Relaxed surfaces of Hg5Ti6Re2Os3 (Pmmm)

Miller indices refer to the conventional cell with roughly a = 3.1 Å, b = 3.1 Å, c = 29.9 Å. A slab's termination, or an adsorbate's site, needn't be the most stable one. Unless it was free, the lattice is the bulk crystal's, which may come from another functional.

A (001) slab (5 Hg, 3 Os, 2 Re and 6 Ti atoms), relaxed in r2SCAN+rVV10 with the first 12 atoms held:
16
Lattice="3.0772 0 0 0 3.0886 0 0 0 41.9349" pbc="T T F"
Ti 1.539 1.544 12.022
Re 0 0 13.467
Ti 1.539 1.544 15.048
Os 0 0 16.589
Ti 1.539 1.544 18.115
Os 0 0 19.649
Ti 1.539 1.544 21.184
Os 0 0 22.71
Ti 1.539 1.544 24.251
Re 0 0 25.832
Ti 1.539 1.544 27.277
Hg 0 0 29.341
Hg 0 1.544 7.32
Hg 0 0 10.027
Hg 0 1.544 31.96
Hg 0 0 34.707

A (001) slab (10 Hg, 6 Os, 4 Re and 12 Ti atoms), relaxed in r2SCAN+rVV10:
32
Lattice="3.0772 0 0 0 6.1772 0 0 0 44.5709" pbc="T T F"
Hg 0 0 7.426
Hg 0 1.591 10.002
Hg 0 4.586 10.002
Hg 0 0 12.606
Hg 0 3.089 12.669
Ti 1.539 1.534 14.65
Ti 1.539 4.643 14.65
Re 0 0 16.103
Re 0 3.089 16.095
Ti 1.539 1.546 17.682
Ti 1.539 4.632 17.682
Os 0 0 19.223
Os 0 3.089 19.221
Ti 1.539 1.544 20.75
Ti 1.539 4.633 20.75
Os 0 0 22.286
Os 0 3.089 22.285
Ti 1.539 1.545 23.82
Ti 1.539 4.632 23.82
Os 0 0 25.35
Os 0 3.089 25.348
Ti 1.539 1.543 26.889
Ti 1.539 4.634 26.889
Re 0 0 28.476
Re 0 3.089 28.468
Ti 1.539 1.555 29.921
Ti 1.539 4.622 29.921
Hg 0 0 31.902
Hg 0 3.089 31.965
Hg 0 1.497 34.569
Hg 0 4.68 34.569
Hg 0 3.089 37.145

A (113) slab (25 Hg, 15 Os, 10 Re and 30 Ti atoms), relaxed in r2SCAN+rVV10 with the first 35 atoms held:
80
Lattice="4.3599 0 0 2.1558 30.5784 0 0 0 27.3636" pbc="T T F"
Hg 4.36 24.057 11.496
Hg 4.376 4.19 11.609
Os 2.188 14.124 11.552
Ti 4.368 15.622 11.88
Hg 1.11 1.409 12.116
Ti 2.196 6.206 12.05
Os 2.188 17.113 12.207
Re 4.376 7.618 12.36
Ti 4.368 18.619 12.536
Hg 4.36 29.18 12.617
Ti 2.196 9.162 12.698
Re 2.188 20.163 12.875
Os 4.376 10.668 13.027
Hg 5.454 26.372 13.118
Ti 4.368 21.575 13.184
Ti 2.196 12.159 13.354
Hg 2.188 23.591 13.625
Hg 2.204 3.724 13.739
Os 4.376 13.657 13.682
Ti 2.196 15.156 14.01
Hg 3.298 0.943 14.246
Ti 4.384 5.74 14.18
Os 4.376 16.647 14.336
Re 2.204 7.152 14.489
Ti 2.196 18.152 14.666
Hg 2.188 28.713 14.747
Ti 4.384 8.696 14.827
Re 4.376 19.697 15.004
Os 2.204 10.202 15.157
Hg 3.282 25.905 15.248
Ti 2.196 21.108 15.313
Ti 4.384 11.693 15.483
Os 2.204 13.191 15.811
Hg 4.376 23.125 15.755
Hg 4.392 3.258 15.868
Hg 4.313 5.421 7.316
Hg 0.67 2.564 7.62
Ti 2.192 7.336 7.824
Re 4.372 8.684 8.183
Ti 2.195 10.188 8.466
Os 4.372 11.593 8.906
Ti 2.19 13.132 9.08
Hg 3.237 30.488 9.274
Hg 2.156 4.747 9.433
Os 4.368 14.583 9.566
Ti 2.188 16.104 9.738
Hg 3.171 1.956 9.949
Ti 4.391 6.744 9.883
Hg 5.474 28.52 9.928
Re 2.197 8.138 10.243
Os 4.369 17.579 10.214
Ti 2.189 19.054 10.411
Ti 4.377 9.677 10.576
Hg 3.151 26.542 10.715
Re 4.374 20.547 10.799
Os 2.195 11.156 10.928
Ti 2.195 21.939 11.055
Ti 4.372 12.659 11.218
Ti 4.379 14.654 16.145
Ti 2.201 5.371 16.302
Os 2.198 16.156 16.435
Hg 1.21 0.738 16.579
Re 4.383 6.765 16.566
Ti 4.376 17.633 16.788
Ti 2.203 8.257 16.954
Hg 4.404 28.624 16.98
Os 4.382 9.732 17.148
Re 2.194 19.17 17.121
Ti 4.373 20.566 17.471
Ti 2.203 11.206 17.626
Os 4.381 12.728 17.797
Hg 2.184 22.593 17.931
Hg 2.065 26.672 17.902
Ti 2.199 14.179 18.282
Os 4.378 15.716 18.457
Hg 4.287 24.722 18.515
Ti 2.195 17.12 18.899
Re 4.373 18.627 19.178
Ti 2.191 19.962 19.544
Hg 4.38 21.861 20.036

A (112) slab (25 Hg, 15 Os, 10 Re and 30 Ti atoms), relaxed in r2SCAN+rVV10 with the first 30 atoms held:
80
Lattice="4.3599 0 0 -0.0161 30.1874 0 0 0 26.1279" pbc="T T F"
Ti 0.008 15.982 11.128
Os 2.188 17.492 11.349
Ti 0.008 19.017 11.571
Hg 1.094 26.792 11.605
Hg 0.016 4.559 11.664
Re 2.188 20.582 11.8
Ti 2.196 6.602 11.962
Ti 0.008 22.012 12.008
Re 0.016 8.031 12.171
Hg 2.188 24.054 12.307
Hg 1.11 1.821 12.366
Ti 2.196 9.596 12.399
Os 0.016 11.121 12.622
Ti 2.196 12.631 12.842
Os 0.016 14.149 13.064
Hg 2.188 29.243 13.064
Ti 2.196 15.667 13.286
Os 0.016 17.178 13.506
Ti 2.196 18.702 13.729
Hg 2.204 4.244 13.821
Hg 3.282 26.477 13.762
Re 0.016 20.267 13.957
Ti 0.024 6.287 14.119
Ti 2.196 21.697 14.166
Re 2.204 7.717 14.328
Hg 3.298 1.506 14.523
Hg 0.016 23.739 14.464
Ti 0.024 9.281 14.556
Os 2.204 10.806 14.779
Ti 0.024 12.316 14.999
Hg 4.325 5.305 7.409
Ti 2.202 7.382 7.688
Hg 0.772 2.421 7.901
Re 0.02 8.772 7.939
Ti 2.2 10.303 8.113
Os 0.016 11.748 8.448
Ti 2.194 13.294 8.523
Hg 1.845 29.696 8.699
Os 0.012 14.777 8.901
Ti 2.189 16.309 8.96
Os 0.008 17.814 9.328
Hg 3.183 26.852 9.334
Ti 2.187 19.294 9.415
Hg 2.164 4.899 9.511
Re 0.006 20.808 9.696
Ti 0.03 6.966 9.751
Ti 2.181 22.204 9.846
Re 2.2 8.389 10.025
Hg 4.314 24.197 10.026
Hg 3.12 2.099 10.144
Ti 0.018 9.951 10.244
Os 2.197 11.457 10.493
Ti 0.015 12.977 10.682
Os 2.192 14.472 10.931
Hg 4.16 29.508 10.9
Os 2.2 13.826 15.197
Hg 0.216 28.978 15.228
Ti 0.018 15.322 15.446
Os 2.196 16.841 15.634
Ti 0.014 18.347 15.883
Hg 1.273 26.199 15.983
Hg 0.078 4.102 16.102
Re 2.192 19.909 16.103
Ti 2.211 6.094 16.281
Re 0.026 7.49 16.432
Ti 0.002 21.332 16.377
Hg 2.228 23.399 16.616
Ti 2.205 9.004 16.712
Hg 1.209 1.446 16.794
Os 0.025 10.485 16.8
Ti 2.203 11.99 17.168
Os 0.02 13.521 17.226
Hg 2.531 28.789 17.428
Ti 2.198 15.004 17.605
Os 0.016 16.551 17.679
Ti 2.192 17.996 18.015
Re 0.013 19.527 18.188
Hg 3.62 25.877 18.227
Ti 2.191 20.917 18.44
Hg 0.067 22.993 18.719

A (115) slab (30 Hg, 18 Os, 12 Re and 36 Ti atoms), relaxed in r2SCAN+rVV10 with the first 63 atoms held:
96
Lattice="4.3599 0 0 2.1397 31.7974 0 0 0 31.5837" pbc="T T F"
Os 2.188 10.408 11.671
Os 4.36 16.906 11.721
Hg 4.344 29.556 11.696
Ti 2.196 5.371 12.153
Ti 4.368 11.842 12.194
Ti 2.18 18.353 12.25
Re 4.376 6.728 12.649
Os 2.188 13.283 12.72
Re 4.36 19.839 12.791
Ti 2.196 8.213 13.191
Ti 4.368 14.724 13.246
Ti 2.18 21.196 13.287
Hg 2.204 2.684 13.494
Hg 5.438 31.658 13.624
Os 4.376 9.661 13.719
Hg 2.172 28.808 13.744
Os 2.188 16.158 13.769
Hg 3.266 25.958 13.864
Hg 4.36 23.135 13.994
Ti 4.384 4.623 14.201
Ti 2.196 11.095 14.242
Ti 4.368 17.606 14.297
Re 2.204 5.981 14.696
Os 4.376 12.536 14.768
Re 2.188 19.091 14.839
Ti 4.384 7.466 15.238
Ti 2.196 13.977 15.294
Ti 4.368 20.449 15.335
Hg 4.392 1.937 15.542
Hg 3.266 30.911 15.671
Os 2.204 8.914 15.767
Os 4.376 15.411 15.817
Hg 4.36 28.061 15.792
Hg 5.454 25.211 15.912
Hg 2.188 22.388 16.042
Ti 2.212 3.876 16.249
Ti 4.384 10.348 16.29
Ti 2.196 16.859 16.345
Re 4.392 5.233 16.744
Os 2.204 11.789 16.816
Re 4.376 18.344 16.887
Ti 2.212 6.719 17.286
Ti 4.384 13.23 17.342
Ti 2.196 19.701 17.383
Hg 2.22 1.19 17.589
Hg 5.454 30.164 17.719
Os 4.392 8.166 17.815
Hg 2.188 27.314 17.84
Os 2.204 14.664 17.865
Hg 3.282 24.464 17.96
Hg 4.376 21.64 18.09
Ti 4.4 3.129 18.297
Ti 2.212 9.6 18.338
Ti 4.384 16.111 18.393
Re 2.22 4.486 18.792
Os 4.392 11.041 18.864
Re 2.204 17.597 18.935
Ti 4.4 5.972 19.334
Ti 2.212 12.483 19.39
Ti 4.384 18.954 19.43
Os 2.22 7.419 19.862
Os 4.392 13.917 19.913
Hg 4.376 26.567 19.888
Hg 0.369 2.485 7.226
Hg 4.321 5.383 7.27
Ti 2.179 7.105 8.073
Re 4.369 8.359 8.622
Hg 2.629 1.476 9.133
Ti 2.194 9.805 9.113
Hg 2.157 4.402 9.309
Hg 6.203 30.714 9.65
Os 4.371 11.132 9.755
Ti 4.374 6.215 10.049
Ti 2.187 12.636 10.141
Re 2.19 7.53 10.604
Os 4.366 14.009 10.818
Ti 4.372 9 11.142
Ti 2.186 15.494 11.175
Hg 4.323 3.53 11.334
Hg 1.028 0.773 11.574
Hg 2.207 20.806 20.177
Hg 5.766 23.802 20.17
Ti 4.394 8.83 20.41
Ti 2.207 15.327 20.443
Os 2.213 10.316 20.766
Re 4.388 16.795 20.98
Ti 4.392 11.69 21.441
Ti 2.204 18.116 21.528
Os 2.209 13.193 21.829
Hg 3.73 22.936 22.099
Hg 4.404 19.948 22.235
Ti 4.386 14.524 22.47
Re 2.21 15.972 22.957
Ti 4.4 17.236 23.504
Hg 1.718 21.917 24.083
Hg 2.265 19.005 24.283

A (115) slab (30 Hg, 18 Os, 12 Re and 36 Ti atoms), relaxed in r2SCAN+rVV10 with the first 62 atoms held:
96
Lattice="4.3599 0 0 2.1397 31.7974 0 0 0 31.5837" pbc="T T F"
Os 2.188 10.408 11.671
Os 4.36 16.906 11.721
Hg 4.344 29.556 11.696
Ti 2.196 5.371 12.153
Ti 4.368 11.842 12.194
Ti 2.18 18.353 12.25
Re 4.376 6.728 12.649
Os 2.188 13.283 12.72
Re 4.36 19.839 12.791
Ti 2.196 8.213 13.191
Ti 4.368 14.724 13.246
Ti 2.18 21.196 13.287
Hg 2.204 2.684 13.494
Hg 5.438 31.658 13.624
Os 4.376 9.661 13.719
Hg 2.172 28.808 13.744
Os 2.188 16.158 13.769
Hg 3.266 25.958 13.864
Hg 4.36 23.135 13.994
Ti 4.384 4.623 14.201
Ti 2.196 11.095 14.242
Ti 4.368 17.606 14.297
Re 2.204 5.981 14.696
Os 4.376 12.536 14.768
Re 2.188 19.091 14.839
Ti 4.384 7.466 15.238
Ti 2.196 13.977 15.294
Ti 4.368 20.449 15.335
Hg 4.392 1.937 15.542
Hg 3.266 30.911 15.671
Os 2.204 8.914 15.767
Os 4.376 15.411 15.817
Hg 4.36 28.061 15.792
Hg 5.454 25.211 15.912
Hg 2.188 22.388 16.042
Ti 2.212 3.876 16.249
Ti 4.384 10.348 16.29
Ti 2.196 16.859 16.345
Re 4.392 5.233 16.744
Os 2.204 11.789 16.816
Re 4.376 18.344 16.887
Ti 2.212 6.719 17.286
Ti 4.384 13.23 17.342
Ti 2.196 19.701 17.383
Hg 2.22 1.19 17.589
Hg 5.454 30.164 17.719
Os 4.392 8.166 17.815
Hg 2.188 27.314 17.84
Os 2.204 14.664 17.865
Hg 3.282 24.464 17.96
Hg 4.376 21.64 18.09
Ti 4.4 3.129 18.297
Ti 2.212 9.6 18.338
Ti 4.384 16.111 18.393
Re 2.22 4.486 18.792
Os 4.392 11.041 18.864
Re 2.204 17.597 18.935
Ti 4.4 5.972 19.334
Ti 2.212 12.483 19.39
Ti 4.384 18.954 19.43
Os 2.22 7.419 19.862
Os 4.392 13.917 19.913
Hg 0.459 2.609 7.029
Hg 4.304 5.399 7.282
Hg 3.546 31.726 7.729
Ti 2.171 7.107 8.07
Re 4.359 8.365 8.617
Ti 2.191 9.806 9.112
Hg 2.148 4.39 9.284
Hg 3.14 1.594 9.519
Hg 6.17 30.317 9.603
Os 4.371 11.131 9.754
Ti 4.372 6.223 10.051
Ti 2.189 12.637 10.141
Re 2.187 7.533 10.602
Os 4.368 14.008 10.82
Ti 4.37 9.002 11.141
Ti 2.188 15.495 11.175
Hg 4.391 3.554 11.383
Hg 1.023 0.652 11.556
Hg 5.633 23.807 20.019
Hg 2.202 20.778 20.168
Ti 4.393 8.83 20.409
Ti 2.208 15.325 20.444
Os 2.212 10.315 20.765
Re 4.389 16.791 20.981
Ti 4.391 11.689 21.441
Ti 2.202 18.107 21.533
Os 2.209 13.191 21.829
Hg 3.652 22.937 21.988
Hg 4.395 19.951 22.227
Ti 4.388 14.521 22.47
Re 2.212 15.967 22.958
Ti 4.396 17.234 23.506
Hg 1.68 21.93 24.002
Hg 2.261 19.015 24.281

A (114) slab (25 Hg, 15 Os, 10 Re and 30 Ti atoms), relaxed in r2SCAN+rVV10 with the first 42 atoms held:
80
Lattice="4.3599 0 0 -0.0322 31.1176 0 0 0 28.502" pbc="T T F"
Ti 0.008 12.254 11.729
Re 0 20.272 11.798
Hg 1.11 1.003 11.851
Ti 2.196 5.793 12.114
Os 2.188 13.726 12.158
Ti 2.18 21.659 12.203
Hg 2.172 29.285 12.158
Re 0.016 7.18 12.519
Hg 3.266 26.449 12.466
Ti 0.008 15.199 12.588
Hg 0 23.64 12.782
Ti 2.196 8.698 12.962
Os 2.188 16.664 13.016
Os 0.016 10.177 13.393
Ti 0.008 18.143 13.448
Hg 2.204 3.201 13.628
Ti 2.196 11.643 13.821
Hg 3.298 0.392 13.943
Re 2.188 19.661 13.891
Ti 0.024 5.183 14.206
Os 0.016 13.115 14.251
Ti 0.008 21.048 14.296
Hg 0 28.674 14.251
Re 2.204 6.57 14.611
Hg 1.094 25.838 14.559
Ti 2.196 14.588 14.681
Hg 2.188 23.03 14.874
Ti 0.024 8.087 15.054
Os 0.016 16.053 15.109
Os 2.204 9.567 15.486
Ti 2.196 17.532 15.54
Hg 0.032 2.59 15.72
Ti 0.024 11.032 15.914
Re 0.016 19.05 15.984
Hg 1.094 30.899 16.036
Ti 2.212 4.572 16.299
Os 2.204 12.504 16.344
Hg 2.188 28.063 16.344
Ti 2.196 20.437 16.388
Re 0.032 5.959 16.704
Hg 3.282 25.227 16.651
Ti 0.024 13.977 16.774
Hg 0.313 2.573 7.332
Hg 4.335 5.473 7.274
Ti 2.187 7.26 7.939
Re 0.012 8.546 8.408
Ti 2.194 10.021 8.803
Hg 2.557 1.724 9.321
Os 0.009 11.386 9.348
Hg 2.165 4.632 9.362
Ti 2.188 12.913 9.633
Ti 0.019 6.489 9.979
Hg 3.977 30.325 9.969
Os 0.009 14.324 10.218
Re 2.194 7.844 10.435
Ti 2.188 15.842 10.491
Ti 0.014 9.351 10.877
Os 0.007 17.293 11.069
Os 2.192 10.801 11.331
Hg 4.333 3.833 11.447
Ti 2.186 18.77 11.359
Ti 2.206 7.461 17.143
Hg 0.059 22.398 17.055
Os 2.2 15.43 17.171
Os 0.025 8.937 17.433
Ti 0.018 16.88 17.625
Ti 2.204 10.388 18.011
Re 2.198 18.386 18.067
Os 0.023 11.906 18.284
Ti 0.013 19.742 18.523
Hg 0.383 27.023 18.533
Ti 2.204 13.318 18.869
Hg 2.227 21.599 19.141
Os 0.023 14.844 19.154
Hg 1.835 24.507 19.181
Ti 2.198 16.21 19.699
Re 0.02 17.685 20.094
Ti 2.205 18.971 20.563
Hg 0.057 20.758 21.228
Hg 4.079 23.658 21.17

A (111) slab (25 Hg, 15 Os, 10 Re and 30 Ti atoms), relaxed in r2SCAN+rVV10 with the first 27 atoms held:
80
Lattice="4.3599 0 0 2.1719 29.9503 0 0 0 25.1892" pbc="T T F"
Ti 4.368 16.267 10.723
Hg 3.282 2.391 10.803
Os 2.188 17.79 10.834
Ti 4.368 19.326 10.946
Re 2.188 20.903 11.061
Ti 4.368 22.344 11.166
Hg 2.188 24.403 11.317
Hg 2.188 29.633 11.698
Hg 4.376 4.913 12.08
Ti 2.196 6.971 12.23
Re 4.376 8.412 12.335
Ti 2.196 9.989 12.451
Os 4.376 11.526 12.563
Hg 3.282 26.925 12.594
Ti 2.196 13.048 12.674
Os 4.376 14.578 12.785
Ti 2.196 16.109 12.897
Hg 1.11 2.232 12.977
Os 4.376 17.631 13.008
Ti 2.196 19.168 13.12
Re 4.376 20.745 13.235
Ti 2.196 22.186 13.341
Hg 4.376 24.244 13.491
Hg 4.376 29.474 13.873
Hg 2.204 4.754 14.254
Ti 4.384 6.813 14.404
Re 2.204 8.254 14.51
Hg 4.288 5.477 7.711
Ti 2.19 7.473 7.905
Re 4.368 8.86 8.053
Ti 2.194 10.396 8.12
Hg 2.259 25.796 8.074
Hg 0.796 2.739 8.3
Ti 2.193 13.4 8.316
Hg 2.914 0.583 8.425
Os 4.372 11.852 8.354
Ti 2.191 16.435 8.535
Os 4.372 14.904 8.588
Os 4.369 17.966 8.798
Ti 2.192 19.442 8.773
Hg 4.4 24.106 8.821
Hg 2.982 28.537 8.813
Re 4.379 20.971 8.931
Ti 2.214 22.361 8.982
Hg 2.154 5.088 9.882
Ti 4.382 7.189 10.015
Re 2.194 8.625 10.168
Ti 4.375 10.196 10.277
Os 2.195 11.712 10.415
Hg 5.125 27.027 10.401
Ti 4.374 13.24 10.496
Os 2.192 14.749 10.635
Ti 4.381 9.845 14.629
Os 2.198 11.372 14.714
Ti 4.377 12.897 14.856
Os 2.196 14.413 14.937
Hg 5.723 26.863 14.886
Ti 4.376 15.923 15.078
Hg 3.481 1.943 15.186
Os 2.195 17.45 15.156
Ti 4.374 18.968 15.296
Re 2.194 20.54 15.403
Ti 4.366 21.975 15.565
Hg 2.231 24.056 15.65
Hg 4.379 4.867 16.539
Hg 2.831 29.343 16.512
Ti 2.2 6.801 16.585
Re 4.382 8.193 16.627
Ti 2.202 9.721 16.791
Os 4.379 11.202 16.772
Ti 2.197 12.728 17.034
Os 4.376 14.258 16.986
Hg 1.381 2.414 17.243
Os 4.377 17.311 17.217
Hg 3.744 26.537 17.19
Ti 2.195 15.764 17.257
Ti 2.194 18.773 17.451
Re 4.377 20.31 17.515
Ti 2.192 21.708 17.662
Hg 4.432 23.754 17.801

A (111) slab (25 Hg, 15 Os, 10 Re and 30 Ti atoms), relaxed in r2SCAN+rVV10 with the first 32 atoms held:
80
Lattice="4.3599 0 0 2.1719 29.9503 0 0 0 26.0844" pbc="T T F"
Ti 2.196 6.971 10.951
Re 4.376 8.412 11.056
Ti 2.196 9.989 11.172
Os 4.376 11.526 11.284
Hg 3.282 26.925 11.315
Ti 2.196 13.048 11.395
Os 4.376 14.578 11.506
Ti 2.196 16.109 11.618
Hg 1.11 2.232 11.698
Os 4.376 17.631 11.729
Ti 2.196 19.168 11.841
Re 4.376 20.745 11.956
Ti 2.196 22.186 12.062
Hg 4.376 24.244 12.212
Hg 4.376 29.474 12.594
Hg 2.204 4.754 12.975
Ti 4.384 6.813 13.125
Re 2.204 8.254 13.231
Ti 4.384 9.831 13.346
Os 2.204 11.367 13.458
Hg 5.47 26.766 13.489
Ti 4.384 12.89 13.569
Os 2.204 14.42 13.681
Ti 4.384 15.95 13.792
Hg 3.298 2.074 13.873
Os 2.204 17.472 13.903
Ti 4.384 19.009 14.016
Re 2.204 20.586 14.131
Ti 4.384 22.027 14.236
Hg 2.204 24.086 14.386
Hg 2.204 29.316 14.768
Hg 4.392 4.595 15.149
Hg 1.026 2.811 7.604
Hg 4.057 29.61 8.244
Hg 2.169 5.363 8.519
Ti 4.37 7.285 8.776
Re 2.194 8.663 8.948
Ti 4.376 10.201 9.009
Hg 5.322 26.752 9.016
Os 2.197 11.662 9.243
Ti 4.377 13.218 9.207
Ti 4.377 16.264 9.43
Os 2.197 14.728 9.48
Hg 3.238 2.34 9.618
Os 2.196 17.798 9.691
Ti 4.375 19.282 9.671
Re 2.193 20.816 9.841
Ti 4.369 22.216 9.889
Hg 2.146 24.211 9.93
Hg 6.352 29.484 10.396
Hg 4.358 4.968 10.752
Ti 2.183 6.687 15.363
Re 4.379 8.133 15.404
Ti 2.201 9.704 15.527
Os 4.383 11.227 15.608
Hg 3.425 26.62 15.722
Ti 2.204 12.747 15.752
Os 4.384 14.261 15.831
Ti 2.204 15.77 15.972
Os 4.383 17.296 16.051
Ti 2.202 18.815 16.191
Hg 1.431 1.834 16.345
Re 4.382 20.386 16.298
Ti 2.193 21.822 16.465
Hg 4.417 23.895 16.569
Hg 4.74 29.052 17.157
Hg 2.234 4.558 17.294
Ti 4.366 6.634 17.465
Re 2.2 8.046 17.523
Ti 4.38 9.578 17.684
Os 2.205 11.061 17.667
Ti 4.385 12.584 17.931
Os 2.204 14.111 17.882
Os 2.205 17.16 18.113
Hg 5.851 26.386 18.085
Ti 4.384 15.615 18.153
Ti 4.381 18.622 18.345
Re 2.204 20.158 18.412
Ti 4.38 21.556 18.56
Hg 2.26 23.604 18.709

A (110) slab (25 Hg, 15 Os, 10 Re and 30 Ti atoms), relaxed in r2SCAN+rVV10:
80
Lattice="4.3599 0 0 -0.0161 30.1874 0 0 0 25.5316" pbc="T T F"
Hg 1.389 26.042 8.103
Ti 0.003 21.174 8.199
Hg 2.203 23.25 8.152
Ti 0.004 18.242 8.299
Re 2.186 19.777 8.296
Ti 0.032 12.204 8.432
Ti 0.017 15.237 8.355
Hg 0.141 28.818 8.354
Hg 3.15 1.382 8.474
Ti 0.046 9.197 8.529
Os 2.19 16.774 8.467
Hg 2.234 4.158 8.644
Ti 0.053 6.258 8.583
Re 2.226 7.662 8.607
Os 2.22 10.673 8.622
Os 2.205 13.725 8.556
Ti 2.172 21.351 10.306
Hg 0.033 23.379 10.331
Re 0 19.915 10.423
Hg 3.507 26.161 10.371
Ti 2.198 15.293 10.542
Os 0.011 16.82 10.534
Ti 2.184 18.346 10.465
Ti 2.211 12.26 10.618
Os 0.025 13.778 10.61
Hg 2.271 28.898 10.59
Ti 2.241 6.192 10.687
Re 0.051 7.636 10.736
Ti 2.226 9.206 10.697
Os 0.039 10.735 10.688
Hg 0.966 1.405 10.775
Hg 0.027 4.163 10.841
Hg 2.214 23.41 12.51
Ti 0.004 18.431 12.649
Re 2.179 20.03 12.608
Ti -0.003 21.45 12.574
Hg 1.274 26.176 12.558
Ti 0.017 15.365 12.727
Os 2.19 16.9 12.688
Os 2.218 10.769 12.843
Ti 0.031 12.304 12.804
Os 2.204 13.834 12.766
Hg 0.016 28.928 12.766
Re 2.229 7.638 12.923
Ti 0.044 9.237 12.882
Hg 3.135 1.492 12.974
Hg 2.194 4.259 13.021
Ti 0.051 6.219 12.958
Hg 0.021 23.505 14.691
Os 0.01 16.934 14.843
Ti 2.182 18.463 14.835
Re -0.003 20.033 14.795
Ti 2.167 21.477 14.844
Hg 3.442 26.264 14.756
Os 0.024 13.891 14.922
Ti 2.197 15.408 14.913
Hg 2.121 28.958 14.941
Os 0.038 10.848 14.998
Ti 2.21 12.376 14.99
Re 0.048 7.753 15.108
Ti 2.224 9.323 15.067
Hg 0.902 1.508 15.161
Hg 0.016 4.289 15.201
Ti 2.236 6.318 15.226
Os 2.189 16.995 16.91
Re 2.182 20.006 16.924
Ti -0.004 21.411 16.948
Hg 2.174 23.51 16.887
Os 2.203 13.944 16.976
Ti 0.002 18.472 17.003
Os 2.218 10.894 17.065
Ti 0.016 15.465 17.1
Hg 1.259 26.286 17.058
Re 2.222 7.892 17.235
Ti 0.044 9.427 17.233
Ti 0.031 12.432 17.177
Hg 4.251 29.038 17.178
Ti 0.045 6.495 17.332
Hg 3.019 1.627 17.429
Hg 2.205 4.419 17.38

A (110) slab (25 Hg, 15 Os, 10 Re and 30 Ti atoms), relaxed in r2SCAN+rVV10 with the first 18 atoms held:
80
Lattice="4.3599 0 0 0 29.8709 0 0 0 25.5998" pbc="T T F"
Hg 1.11 2.636 11.71
Hg 1.11 27.235 11.71
Hg 2.204 0 12.8
Hg 2.204 5.244 12.8
Ti 0.024 7.308 12.8
Re 2.204 8.753 12.8
Ti 0.024 10.334 12.8
Os 2.204 11.875 12.8
Ti 0.024 13.401 12.8
Os 2.204 14.935 12.8
Ti 0.024 16.47 12.8
Os 2.204 17.996 12.8
Ti 0.024 19.537 12.8
Re 2.204 21.118 12.8
Ti 0.024 22.563 12.8
Hg 2.204 24.627 12.8
Hg 3.298 2.636 13.89
Hg 3.298 27.235 13.89
Hg 1.023 26.764 7.553
Hg 2.196 24.254 8.246
Hg 1.59 29.665 8.322
Hg 2.159 5.446 8.423
Ti 0.025 13.408 8.428
Ti 0.024 16.444 8.425
Ti 0.022 19.448 8.445
Ti 0.02 22.358 8.413
Ti 0.027 7.453 8.458
Re 2.202 8.857 8.503
Ti 0.026 10.394 8.456
Re 2.203 20.98 8.48
Os 2.204 11.869 8.58
Os 2.205 14.928 8.587
Os 2.204 17.982 8.578
Hg 2.701 2.652 9.01
Hg 3.275 27.278 9.639
Hg 4 0.32 10.508
Hg 0.01 24.537 10.53
Hg 4.346 5.232 10.592
Ti 2.216 7.342 10.57
Re 0.026 8.786 10.627
Ti 2.205 10.363 10.62
Os 0.025 11.888 10.645
Ti 2.205 13.416 10.613
Os 0.024 14.932 10.642
Ti 2.204 16.446 10.613
Os 0.023 17.974 10.644
Ti 2.201 19.497 10.617
Re 0.02 21.072 10.619
Ti 2.197 22.514 10.559
Ti 2.211 7.356 15.041
Re 0.029 8.799 14.981
Ti 2.207 10.374 14.983
Os 0.025 11.897 14.956
Ti 2.204 13.425 14.987
Os 0.024 14.939 14.958
Ti 2.204 16.455 14.987
Os 0.023 17.982 14.955
Ti 2.203 19.508 14.98
Re 0.023 21.085 14.973
Ti 2.192 22.529 15.03
Hg 0.062 24.639 15.008
Hg 0.039 5.334 15.07
Hg 0.408 29.551 15.092
Hg 1.133 2.593 15.961
Hg 1.707 27.219 16.59
Os 2.204 11.888 17.022
Os 2.203 14.943 17.013
Os 2.205 18.002 17.02
Re 2.206 8.891 17.12
Ti 0.022 19.477 17.144
Re 2.206 21.014 17.097
Ti 0.022 22.418 17.142
Ti 0.029 7.513 17.187
Ti 0.027 10.423 17.154
Ti 0.024 13.427 17.174
Ti 0.023 16.463 17.172
Hg 2.249 24.425 17.177
Hg 2.818 0.206 17.278
Hg 2.213 5.617 17.354
Hg 3.385 3.107 18.047
